Relaxed structures from a DFT study of H at the coincidence interface of Mo(110) with β-Si3N4(0001)

They can include metastable forms and reference structures, such as a clean host or a free molecule. Learned potentials proposed many of the starting structures, and made any amorphous part.

A periodic cell (HMo90N64Si48), relaxed in r2SCAN with the first 43 atoms held:
203
Lattice="0 7.7175 0 -13.6428 0 0 -1.589 -1.1952 25.0863" pbc="T T T"
Mo -8.42 0.877 0.298
Mo -11.044 1.123 0.42
Mo -5.679 1.087 0.377
Mo -12.134 3.573 0.398
Mo -6.43 3.648 0.365
Mo -1.152 3.65 0.389
Mo -9.145 3.692 0.401
Mo -12.894 6.326 0.419
Mo -1.97 6.362 0.403
Mo -0.095 1.065 0.539
Mo -3.803 3.901 0.468
Mo -4.747 6.328 0.488
Mo -2.956 1.171 0.599
Mo -10.226 6.048 0.669
Mo -7.429 6.262 0.733
N -11.529 1.501 22.033
N -2.222 1.028 22.066
N -6.637 1.457 22.091
Si -14.833 2.458 22.116
N -9.056 4.964 22.099
N -4.761 5.199 22.065
N -13.46 5.405 22.12
Si -10.848 -0.092 22.189
Si -8.401 1.648 22.213
Si -4.013 3.615 22.18
N -2.261 3.849 22.215
Si -1.586 5.47 22.223
Si -7.99 6.339 22.232
N -9.079 0.025 22.329
N -4.514 -0.034 23.431
Si -12.052 2.371 23.426
N -13.751 2.521 23.428
Si -2.784 0.249 23.51
Si -5.623 1.343 23.496
Si -12.49 5.491 23.542
Si -5.175 6.053 23.508
N -11.491 -0.788 23.635
N -8.998 2.539 23.582
N -4.45 2.666 23.573
N -11.335 4.028 23.596
Si -9.538 4.213 23.588
N -6.906 6.341 23.62
N -2.11 6.243 23.74
Mo -10.155 2.356 2.577
Mo -7.41 2.4 2.602
Mo -0.169 4.974 2.603
Mo -11.983 7.514 2.644
Mo -6.5 -0.107 2.719
Mo -12.902 2.391 2.698
Mo -4.703 2.438 2.675
Mo -1.972 2.445 2.657
Mo -11.079 4.909 2.684
Mo -8.312 4.924 2.745
Mo -5.594 4.966 2.724
Mo -2.882 5.01 2.677
Mo -9.249 7.547 2.683
Mo -1.071 7.536 2.672
Mo -3.809 7.554 2.68
Mo -13.803 1.114 4.889
Mo -11.07 1.101 4.897
Mo -8.354 1.11 4.885
Mo -5.605 1.121 4.891
Mo -2.878 1.116 4.907
Mo -11.989 3.664 4.893
Mo -9.251 3.663 4.889
Mo -6.514 3.676 4.91
Mo -3.777 3.691 4.91
Mo -1.063 3.698 4.906
Mo -12.889 6.25 4.89
Mo -10.17 6.249 4.901
Mo -7.433 6.256 4.919
Mo -4.705 6.255 4.915
Mo -1.97 6.262 4.909
Mo -11.987 -0.175 7.12
Mo -9.249 -0.171 7.114
Mo -6.515 -0.172 7.14
Mo -3.777 -0.17 7.139
Mo -1.063 -0.168 7.135
Mo -12.892 2.404 7.128
Mo -10.162 2.395 7.109
Mo -7.421 2.408 7.119
Mo -4.687 2.406 7.122
Mo -1.972 2.407 7.136
Mo -13.801 4.97 7.148
Mo -11.076 4.962 7.124
Mo -8.347 4.969 7.12
Mo -5.59 4.98 7.141
Mo -2.874 4.985 7.154
Mo -11.076 1.134 9.325
Mo -8.331 1.119 9.315
Mo -5.62 1.05 9.314
Mo -9.246 3.685 9.347
Mo -6.52 3.694 9.298
Mo -7.422 6.24 9.349
Mo -12.874 6.253 9.34
Mo -2.887 1.092 9.364
Mo -13.824 1.162 9.365
Mo -11.954 3.667 9.381
Mo -3.775 3.695 9.383
Mo -1.074 3.702 9.394
Mo -10.166 6.232 9.353
Mo -4.712 6.248 9.422
Mo -1.995 6.27 9.423
Mo -9.19 -0.132 11.398
Mo -4.727 2.403 11.361
Mo -1.039 -0.181 11.545
Mo -12.011 -0.148 11.47
Mo -7.384 2.386 11.5
Mo -8.311 4.87 11.534
Mo -13.595 4.969 11.494
Mo -6.488 -0.099 11.625
Mo -12.891 2.363 11.589
Mo -10.204 2.356 11.592
Mo -5.62 5.052 11.636
Mo -2.06 2.27 11.721
Mo -10.93 5.047 11.654
Mo -2.869 4.993 11.678
Mo -3.798 -0.077 11.774
H -7.002 3.98 12.552
N -2.35 0.665 13.136
N -11.56 1.414 13.348
N -2.352 3.626 13.362
N -6.796 1.296 13.458
Si -4.094 3.489 13.502
N -9.248 5.023 13.508
N -4.629 5.163 13.507
Si -1.345 6.1 13.47
Si -10.912 -0.307 13.579
Si -8.528 1.597 13.58
Si -14.297 3.348 13.594
Si -8.062 6.334 13.565
N -9.187 -0.027 13.662
N -13.664 4.999 13.792
N -4.6 -0.001 14.704
Si -2.84 0.246 14.807
Si -5.704 1.383 14.832
Si -5.254 6.078 14.847
Si -12.05 2.218 14.857
N -11.379 3.844 14.857
Si -9.636 4.079 14.898
N -13.789 2.455 14.98
N -8.908 2.491 15.008
N -4.617 2.752 14.977
Si -12.447 5.212 15.02
N -7.026 6.231 14.962
N -2.031 6.434 15.002
N -11.468 6.658 15.033
N -2.332 1.08 16.284
N -11.59 1.398 16.34
N -6.631 1.416 16.343
Si -1.232 2.452 16.332
N -2.282 3.875 16.284
N -4.783 5.27 16.337
Si -10.862 -0.2 16.427
N -9.101 -0.011 16.394
Si -8.387 1.608 16.412
Si -4.05 3.663 16.355
N -9.128 4.9 16.373
Si -1.556 5.482 16.382
Si -8.045 6.286 16.399
N -13.439 5.292 16.453
N -4.57 0.01 17.734
Si -2.813 0.208 17.746
Si -5.618 1.428 17.771
Si -12.115 2.266 17.764
N -13.888 2.405 17.779
N -8.865 2.472 17.845
N -4.555 2.838 17.804
N -11.394 3.876 17.801
Si -9.628 4.064 17.816
Si -5.286 6.114 17.779
N -7.052 6.276 17.834
N -2.055 6.331 17.821
Si -12.438 5.296 17.865
N -11.371 6.703 17.874
N -2.291 1.03 19.202
N -11.605 1.439 19.212
N -6.6 1.46 19.227
Si -1.231 2.443 19.22
N -2.275 3.865 19.239
N -4.798 5.261 19.222
Si -10.843 -0.152 19.294
N -9.084 0.023 19.317
Si -8.364 1.632 19.29
Si -4.036 3.669 19.251
N -9.103 4.908 19.252
N -13.437 5.344 19.29
Si -1.567 5.479 19.279
Si -8.039 6.316 19.291
Si -2.802 0.19 20.649
Si -12.103 2.321 20.625
N -13.868 2.448 20.641
N -11.359 -0.964 20.748
N -4.563 0.002 20.676
Si -5.608 1.426 20.663
N -8.863 2.482 20.727
N -4.524 2.812 20.691
N -11.383 3.932 20.716
Si -9.605 4.087 20.704
Si -12.429 5.352 20.71
Si -5.281 6.103 20.668
N -7.039 6.31 20.728
N -2.077 6.305 20.733

A periodic cell (HMo90N64Si48), relaxed in r2SCAN with the first 43 atoms held:
203
Lattice="0 7.7175 0 -13.6428 0 0 -1.589 -1.1952 25.0863" pbc="T T T"
Mo -8.42 0.877 0.298
Mo -11.044 1.123 0.42
Mo -5.679 1.087 0.377
Mo -12.134 3.573 0.398
Mo -6.43 3.648 0.365
Mo -1.152 3.65 0.389
Mo -9.145 3.692 0.401
Mo -12.894 6.326 0.419
Mo -1.97 6.362 0.403
Mo -0.095 1.065 0.539
Mo -3.803 3.901 0.468
Mo -4.747 6.328 0.488
Mo -2.956 1.171 0.599
Mo -10.226 6.048 0.669
Mo -7.429 6.262 0.733
N -11.529 1.501 22.033
N -2.222 1.028 22.066
N -6.637 1.457 22.091
Si -14.833 2.458 22.116
N -9.056 4.964 22.099
N -4.761 5.199 22.065
N -13.46 5.405 22.12
Si -10.848 -0.092 22.189
Si -8.401 1.648 22.213
Si -4.013 3.615 22.18
N -2.261 3.849 22.215
Si -1.586 5.47 22.223
Si -7.99 6.339 22.232
N -9.079 0.025 22.329
N -4.514 -0.034 23.431
Si -12.052 2.371 23.426
N -13.751 2.521 23.428
Si -2.784 0.249 23.51
Si -5.623 1.343 23.496
Si -12.49 5.491 23.542
Si -5.175 6.053 23.508
N -11.491 -0.788 23.635
N -8.998 2.539 23.582
N -4.45 2.666 23.573
N -11.335 4.028 23.596
Si -9.538 4.213 23.588
N -6.906 6.341 23.62
N -2.11 6.243 23.74
Mo -10.156 2.349 2.576
Mo -7.411 2.394 2.601
Mo -0.172 4.968 2.602
Mo -11.986 7.509 2.643
Mo -6.501 -0.113 2.719
Mo -12.906 2.386 2.699
Mo -4.704 2.433 2.674
Mo -1.975 2.439 2.658
Mo -11.082 4.904 2.682
Mo -8.314 4.917 2.744
Mo -5.596 4.961 2.723
Mo -2.884 5.005 2.678
Mo -9.25 7.541 2.683
Mo -3.811 7.549 2.68
Mo -1.074 7.531 2.671
Mo -13.809 1.103 4.889
Mo -11.075 1.088 4.894
Mo -8.357 1.097 4.883
Mo -5.608 1.11 4.889
Mo -2.883 1.107 4.91
Mo -11.992 3.65 4.887
Mo -9.255 3.652 4.884
Mo -6.516 3.664 4.908
Mo -3.782 3.681 4.909
Mo -1.07 3.688 4.908
Mo -12.895 6.24 4.886
Mo -10.175 6.237 4.896
Mo -7.435 6.246 4.916
Mo -4.709 6.245 4.915
Mo -1.976 6.251 4.908
Mo -11.997 -0.194 7.119
Mo -9.252 -0.191 7.11
Mo -6.519 -0.188 7.141
Mo -3.787 -0.182 7.142
Mo -1.073 -0.186 7.138
Mo -12.902 2.38 7.123
Mo -10.166 2.373 7.104
Mo -7.424 2.39 7.113
Mo -4.694 2.393 7.125
Mo -1.985 2.39 7.139
Mo -13.808 4.945 7.139
Mo -11.084 4.944 7.117
Mo -8.352 4.951 7.109
Mo -5.597 4.965 7.139
Mo -2.885 4.974 7.157
Mo -5.632 1.041 9.316
Mo -11.076 1.106 9.313
Mo -8.337 1.102 9.321
Mo -9.248 3.657 9.327
Mo -6.538 3.683 9.294
Mo -12.896 6.227 9.327
Mo -10.159 6.2 9.332
Mo -7.431 6.223 9.345
Mo -13.84 1.138 9.371
Mo -2.903 1.068 9.378
Mo -11.958 3.632 9.368
Mo -3.793 3.682 9.389
Mo -1.088 3.671 9.382
Mo -4.732 6.231 9.434
Mo -2.008 6.25 9.416
Mo -12.017 -0.263 11.423
Mo -9.219 -0.163 11.409
Mo -4.765 2.413 11.376
Mo -7.411 2.406 11.493
Mo -13.602 4.892 11.467
Mo -1.06 -0.19 11.598
Mo -6.504 -0.097 11.624
Mo -12.879 2.345 11.585
Mo -10.208 2.32 11.586
Mo -8.322 4.833 11.553
Mo -10.976 4.981 11.588
Mo -5.677 5.031 11.643
Mo -2.083 2.281 11.735
Mo -2.875 5.002 11.659
Mo -3.82 -0.055 11.775
H -13.412 -0.332 12.843
N -2.376 0.694 13.14
N -11.491 1.511 13.398
N -2.359 3.66 13.369
N -6.796 1.331 13.451
Si -4.109 3.517 13.497
N -9.137 4.979 13.514
N -4.67 5.186 13.493
Si -1.39 6.052 13.473
Si -10.935 -0.213 13.562
Si -8.532 1.601 13.586
Si -14.298 3.349 13.595
Si -8.031 6.341 13.571
N -9.183 -0.033 13.656
N -13.669 5.009 13.777
N -4.602 0.018 14.708
Si -2.843 0.262 14.808
Si -5.706 1.403 14.832
Si -12.021 2.279 14.882
N -11.362 3.905 14.867
Si -9.612 4.094 14.906
Si -5.257 6.099 14.854
N -13.772 2.481 14.987
N -8.915 2.493 15.016
N -4.616 2.772 14.974
Si -12.445 5.258 15.005
N -7.016 6.272 14.981
N -2.046 6.44 15.001
N -11.474 6.708 15.01
N -2.323 1.091 16.284
N -6.63 1.434 16.344
Si -1.224 2.466 16.334
N -2.277 3.887 16.286
N -4.778 5.283 16.337
Si -10.862 -0.174 16.419
N -9.1 0.005 16.398
N -11.578 1.431 16.353
Si -8.386 1.621 16.418
Si -4.046 3.675 16.355
N -9.114 4.915 16.38
N -13.437 5.32 16.442
Si -1.556 5.496 16.383
Si -8.041 6.308 16.408
N -4.567 0.021 17.734
Si -2.809 0.22 17.746
Si -5.616 1.439 17.77
Si -12.111 2.284 17.775
N -13.884 2.419 17.784
N -4.551 2.848 17.803
N -11.392 3.895 17.806
Si -9.625 4.078 17.819
Si -5.283 6.125 17.782
N -7.047 6.292 17.842
N -2.055 6.341 17.822
N -8.863 2.485 17.85
Si -12.436 5.315 17.858
N -11.371 6.721 17.865
N -2.288 1.037 19.204
N -11.603 1.449 19.217
N -6.599 1.468 19.227
Si -1.23 2.451 19.222
N -2.274 3.873 19.241
N -4.796 5.268 19.223
Si -10.842 -0.143 19.291
N -9.082 0.031 19.319
Si -8.362 1.641 19.291
Si -4.034 3.676 19.252
N -9.102 4.918 19.257
N -13.435 5.354 19.285
Si -1.565 5.487 19.279
Si -8.037 6.325 19.295
Si -2.801 0.193 20.648
Si -12.102 2.326 20.629
N -13.868 2.453 20.643
N -11.359 -0.96 20.744
N -4.562 0.005 20.676
Si -5.608 1.43 20.662
N -8.862 2.487 20.73
N -4.523 2.816 20.69
N -11.383 3.936 20.718
Si -9.606 4.091 20.705
Si -12.429 5.356 20.708
Si -5.28 6.107 20.67
N -7.038 6.314 20.731
N -2.076 6.308 20.733

A periodic cell (HMo90N64Si48), relaxed in r2SCAN with the first 43 atoms held:
203
Lattice="0 7.7175 0 -13.6428 0 0 -1.589 -1.1952 25.0863" pbc="T T T"
Mo -8.42 0.877 0.298
Mo -11.044 1.123 0.42
Mo -5.679 1.087 0.377
Mo -12.134 3.573 0.398
Mo -6.43 3.648 0.365
Mo -1.152 3.65 0.389
Mo -9.145 3.692 0.401
Mo -12.894 6.326 0.419
Mo -1.97 6.362 0.403
Mo -0.095 1.065 0.539
Mo -3.803 3.901 0.468
Mo -4.747 6.328 0.488
Mo -2.956 1.171 0.599
Mo -10.226 6.048 0.669
Mo -7.429 6.262 0.733
N -11.529 1.501 22.033
N -2.222 1.028 22.066
N -6.637 1.457 22.091
Si -14.833 2.458 22.116
N -9.056 4.964 22.099
N -4.761 5.199 22.065
N -13.46 5.405 22.12
Si -10.848 -0.092 22.189
Si -8.401 1.648 22.213
Si -4.013 3.615 22.18
N -2.261 3.849 22.215
Si -1.586 5.47 22.223
Si -7.99 6.339 22.232
N -9.079 0.025 22.329
N -4.514 -0.034 23.431
Si -12.052 2.371 23.426
N -13.751 2.521 23.428
Si -2.784 0.249 23.51
Si -5.623 1.343 23.496
Si -12.49 5.491 23.542
Si -5.175 6.053 23.508
N -11.491 -0.788 23.635
N -8.998 2.539 23.582
N -4.45 2.666 23.573
N -11.335 4.028 23.596
Si -9.538 4.213 23.588
N -6.906 6.341 23.62
N -2.11 6.243 23.74
Mo -10.155 2.358 2.578
Mo -7.409 2.402 2.601
Mo -0.169 4.977 2.603
Mo -11.982 7.517 2.643
Mo -6.5 -0.105 2.719
Mo -12.903 2.394 2.697
Mo -4.702 2.44 2.674
Mo -1.972 2.447 2.656
Mo -11.079 4.911 2.684
Mo -8.312 4.925 2.745
Mo -5.594 4.969 2.723
Mo -2.882 5.013 2.676
Mo -9.248 7.55 2.681
Mo -1.071 7.539 2.671
Mo -3.809 7.556 2.68
Mo -13.803 1.12 4.885
Mo -11.069 1.105 4.894
Mo -8.353 1.113 4.884
Mo -5.604 1.125 4.889
Mo -2.879 1.121 4.907
Mo -11.99 3.668 4.893
Mo -9.251 3.666 4.888
Mo -6.512 3.678 4.908
Mo -3.777 3.697 4.908
Mo -1.066 3.703 4.903
Mo -12.891 6.255 4.887
Mo -10.171 6.252 4.897
Mo -7.431 6.26 4.916
Mo -4.704 6.259 4.914
Mo -1.971 6.267 4.908
Mo -11.989 -0.168 7.117
Mo -9.245 -0.166 7.11
Mo -6.514 -0.171 7.138
Mo -3.778 -0.164 7.139
Mo -1.065 -0.161 7.133
Mo -12.895 2.41 7.122
Mo -10.161 2.399 7.107
Mo -7.418 2.413 7.114
Mo -4.689 2.412 7.121
Mo -1.975 2.414 7.134
Mo -13.801 4.976 7.147
Mo -11.075 4.972 7.116
Mo -8.347 4.972 7.111
Mo -5.59 4.983 7.14
Mo -2.877 4.993 7.154
Mo -11.077 1.137 9.319
Mo -8.324 1.128 9.318
Mo -5.622 1.057 9.312
Mo -9.247 3.685 9.335
Mo -6.528 3.703 9.293
Mo -10.156 6.248 9.334
Mo -7.42 6.241 9.345
Mo -12.879 6.268 9.334
Mo -2.894 1.098 9.365
Mo -13.829 1.169 9.36
Mo -11.958 3.677 9.371
Mo -3.781 3.703 9.385
Mo -1.078 3.713 9.39
Mo -4.72 6.248 9.43
Mo -1.996 6.28 9.417
Mo -9.183 -0.134 11.393
Mo -4.753 2.429 11.364
Mo -1.04 -0.161 11.55
Mo -12.018 -0.123 11.478
Mo -7.391 2.42 11.493
Mo -8.299 4.845 11.548
Mo -13.631 5.008 11.478
Mo -6.49 -0.086 11.626
Mo -10.19 2.333 11.589
Mo -12.917 2.371 11.592
Mo -5.665 5.038 11.649
Mo -10.926 5.122 11.594
Mo -2.08 2.286 11.726
Mo -2.864 5.008 11.668
Mo -3.791 -0.056 11.751
H -11.569 3.524 12.324
N -2.353 0.679 13.137
N -11.559 1.344 13.38
N -6.793 1.324 13.45
N -2.364 3.645 13.364
Si -4.11 3.51 13.499
N -9.17 4.987 13.508
N -4.663 5.179 13.498
Si -1.346 6.099 13.472
Si -10.892 -0.341 13.586
Si -8.53 1.591 13.577
Si -14.309 3.348 13.598
Si -8.017 6.321 13.569
N -9.165 -0.05 13.654
N -13.663 4.994 13.787
N -4.6 0.009 14.712
Si -2.84 0.252 14.806
Si -5.705 1.393 14.832
Si -12.049 2.193 14.863
N -11.372 3.821 14.869
Si -9.626 4.064 14.898
Si -5.251 6.09 14.857
N -13.79 2.452 14.98
N -8.915 2.471 15.011
N -4.619 2.764 14.974
Si -12.441 5.189 15.02
N -7.012 6.248 14.983
N -2.033 6.436 15.001
N -11.445 6.623 15.039
N -2.332 1.081 16.285
N -11.597 1.377 16.347
N -6.631 1.418 16.343
Si -1.231 2.451 16.334
N -2.278 3.875 16.284
N -4.773 5.275 16.34
Si -10.859 -0.216 16.431
N -9.1 -0.02 16.399
Si -8.388 1.598 16.415
Si -4.047 3.665 16.355
N -9.119 4.889 16.372
Si -1.554 5.483 16.381
Si -8.042 6.281 16.406
N -13.437 5.285 16.452
N -4.569 0.01 17.737
Si -2.812 0.208 17.747
Si -5.618 1.429 17.771
Si -12.115 2.257 17.766
N -13.887 2.403 17.781
N -8.867 2.464 17.847
N -4.554 2.839 17.803
N -11.393 3.868 17.803
Si -9.627 4.057 17.816
Si -5.283 6.114 17.782
N -7.049 6.273 17.84
N -2.052 6.332 17.821
Si -12.437 5.287 17.866
N -11.368 6.691 17.879
N -2.29 1.029 19.203
N -11.606 1.432 19.215
N -6.6 1.46 19.227
Si -1.231 2.443 19.22
N -2.274 3.864 19.239
N -4.796 5.261 19.224
Si -10.842 -0.158 19.296
N -9.083 0.019 19.32
Si -8.364 1.629 19.291
Si -4.035 3.668 19.251
N -9.101 4.904 19.252
N -13.436 5.34 19.29
Si -1.566 5.478 19.279
Si -8.038 6.312 19.293
Si -2.801 0.19 20.649
Si -12.103 2.319 20.625
N -13.868 2.447 20.642
N -4.563 0.002 20.677
Si -5.608 1.426 20.663
N -8.863 2.481 20.728
N -4.523 2.812 20.691
N -11.383 3.929 20.716
Si -9.605 4.086 20.704
Si -12.428 5.349 20.711
Si -5.28 6.103 20.669
N -7.038 6.308 20.73
N -2.076 6.304 20.732
N -11.359 -0.967 20.751

A periodic cell (HMo90N64Si48), relaxed in r2SCAN with the first 43 atoms held:
203
Lattice="0 7.7175 0 -13.6428 0 0 -1.589 -1.1952 25.0863" pbc="T T T"
Mo -8.42 0.877 0.298
Mo -11.044 1.123 0.42
Mo -5.679 1.087 0.377
Mo -12.134 3.573 0.398
Mo -6.43 3.648 0.365
Mo -1.152 3.65 0.389
Mo -9.145 3.692 0.401
Mo -12.894 6.326 0.419
Mo -1.97 6.362 0.403
Mo -0.095 1.065 0.539
Mo -3.803 3.901 0.468
Mo -4.747 6.328 0.488
Mo -2.956 1.171 0.599
Mo -10.226 6.048 0.669
Mo -7.429 6.262 0.733
N -11.529 1.501 22.033
N -2.222 1.028 22.066
N -6.637 1.457 22.091
Si -14.833 2.458 22.116
N -9.056 4.964 22.099
N -4.761 5.199 22.065
N -13.46 5.405 22.12
Si -10.848 -0.092 22.189
Si -8.401 1.648 22.213
Si -4.013 3.615 22.18
N -2.261 3.849 22.215
Si -1.586 5.47 22.223
Si -7.99 6.339 22.232
N -9.079 0.025 22.329
N -4.514 -0.034 23.431
Si -12.052 2.371 23.426
N -13.751 2.521 23.428
Si -2.784 0.249 23.51
Si -5.623 1.343 23.496
Si -12.49 5.491 23.542
Si -5.175 6.053 23.508
N -11.491 -0.788 23.635
N -8.998 2.539 23.582
N -4.45 2.666 23.573
N -11.335 4.028 23.596
Si -9.538 4.213 23.588
N -6.906 6.341 23.62
N -2.11 6.243 23.74
Mo -10.153 2.355 2.577
Mo -7.407 2.4 2.6
Mo -0.167 4.974 2.603
Mo -11.981 7.515 2.643
Mo -6.498 -0.107 2.719
Mo -12.901 2.392 2.697
Mo -4.7 2.438 2.674
Mo -1.97 2.445 2.657
Mo -11.077 4.909 2.684
Mo -8.31 4.923 2.744
Mo -5.592 4.966 2.723
Mo -2.88 5.01 2.676
Mo -9.247 7.547 2.681
Mo -1.069 7.537 2.671
Mo -3.806 7.554 2.679
Mo -13.8 1.115 4.887
Mo -11.067 1.101 4.894
Mo -8.35 1.109 4.883
Mo -5.6 1.12 4.888
Mo -2.874 1.116 4.907
Mo -11.987 3.664 4.893
Mo -9.248 3.662 4.889
Mo -6.508 3.675 4.906
Mo -3.772 3.692 4.908
Mo -1.062 3.699 4.905
Mo -10.169 6.249 4.897
Mo -12.888 6.25 4.887
Mo -7.427 6.256 4.915
Mo -4.7 6.254 4.914
Mo -1.967 6.262 4.908
Mo -11.985 -0.173 7.119
Mo -9.24 -0.171 7.108
Mo -6.508 -0.175 7.137
Mo -3.772 -0.17 7.139
Mo -1.059 -0.168 7.134
Mo -12.891 2.404 7.126
Mo -10.156 2.395 7.107
Mo -7.411 2.408 7.112
Mo -4.683 2.406 7.12
Mo -1.969 2.408 7.135
Mo -13.797 4.969 7.148
Mo -11.071 4.967 7.117
Mo -8.34 4.967 7.109
Mo -5.585 4.978 7.138
Mo -2.87 4.986 7.155
Mo -11.069 1.128 9.315
Mo -8.318 1.128 9.315
Mo -5.615 1.05 9.312
Mo -9.237 3.676 9.334
Mo -6.521 3.698 9.29
Mo -10.141 6.238 9.33
Mo -7.411 6.238 9.344
Mo -12.875 6.254 9.339
Mo -2.885 1.09 9.364
Mo -13.824 1.158 9.362
Mo -11.945 3.666 9.373
Mo -3.774 3.695 9.38
Mo -1.07 3.706 9.4
Mo -4.712 6.242 9.428
Mo -1.988 6.27 9.423
Mo -9.179 -0.133 11.392
Mo -4.744 2.421 11.359
Mo -12.015 -0.147 11.46
Mo -7.378 2.412 11.494
Mo -8.282 4.842 11.549
Mo -13.582 4.958 11.509
Mo -1.033 -0.182 11.551
Mo -6.483 -0.089 11.625
Mo -12.901 2.33 11.602
Mo -10.172 2.314 11.587
Mo -5.655 5.029 11.643
Mo -10.887 5.117 11.583
Mo -3.79 -0.063 11.749
Mo -2.073 2.274 11.723
Mo -2.854 4.997 11.668
H -12.122 3.895 12.32
N -2.354 0.67 13.137
N -11.553 1.4 13.363
N -2.387 3.629 13.363
N -6.802 1.324 13.453
Si -4.13 3.509 13.498
N -9.181 4.983 13.501
N -4.673 5.181 13.499
Si -1.373 6.097 13.472
Si -10.907 -0.314 13.577
Si -8.537 1.593 13.579
Si -14.339 3.344 13.613
Si -8.033 6.324 13.569
N -9.177 -0.046 13.657
N -13.704 4.992 13.809
N -4.609 0.012 14.714
Si -2.85 0.254 14.808
Si -5.715 1.394 14.834
Si -12.052 2.214 14.863
N -11.382 3.842 14.862
Si -9.634 4.071 14.898
Si -5.261 6.092 14.857
N -13.796 2.451 14.984
N -8.925 2.477 15.012
N -4.632 2.766 14.976
Si -12.458 5.208 15.018
N -7.023 6.251 14.98
N -2.051 6.438 15.006
N -11.467 6.648 15.029
N -2.339 1.085 16.287
N -11.599 1.392 16.344
N -6.64 1.42 16.346
Si -1.237 2.452 16.338
N -2.285 3.877 16.284
N -4.782 5.276 16.339
Si -10.868 -0.205 16.427
N -9.109 -0.014 16.398
Si -8.396 1.604 16.416
Si -4.055 3.667 16.354
N -9.128 4.896 16.371
Si -1.563 5.487 16.382
Si -8.05 6.288 16.405
N -13.445 5.294 16.454
N -4.575 0.012 17.737
Si -2.818 0.21 17.748
Si -5.624 1.431 17.771
Si -12.119 2.264 17.766
N -13.891 2.406 17.783
N -8.872 2.47 17.848
N -4.559 2.84 17.803
N -11.398 3.875 17.803
Si -9.632 4.063 17.816
Si -5.29 6.116 17.782
N -7.055 6.277 17.839
N -2.059 6.334 17.823
Si -12.442 5.295 17.865
N -11.375 6.7 17.875
N -2.294 1.031 19.204
N -11.608 1.437 19.214
N -6.604 1.462 19.228
Si -1.234 2.444 19.222
N -2.278 3.866 19.24
N -4.8 5.262 19.223
Si -10.845 -0.154 19.294
N -9.086 0.022 19.319
Si -8.367 1.632 19.291
Si -4.038 3.67 19.251
N -9.106 4.907 19.252
N -13.44 5.344 19.291
Si -1.569 5.48 19.28
Si -8.041 6.315 19.293
Si -2.803 0.19 20.65
Si -12.104 2.32 20.625
N -13.87 2.448 20.642
N -11.36 -0.965 20.749
N -4.564 0.002 20.677
Si -5.609 1.427 20.663
N -8.864 2.483 20.729
N -4.525 2.813 20.691
N -11.385 3.931 20.716
Si -9.607 4.087 20.705
Si -12.43 5.351 20.71
Si -5.282 6.104 20.669
N -7.04 6.309 20.729
N -2.078 6.305 20.734
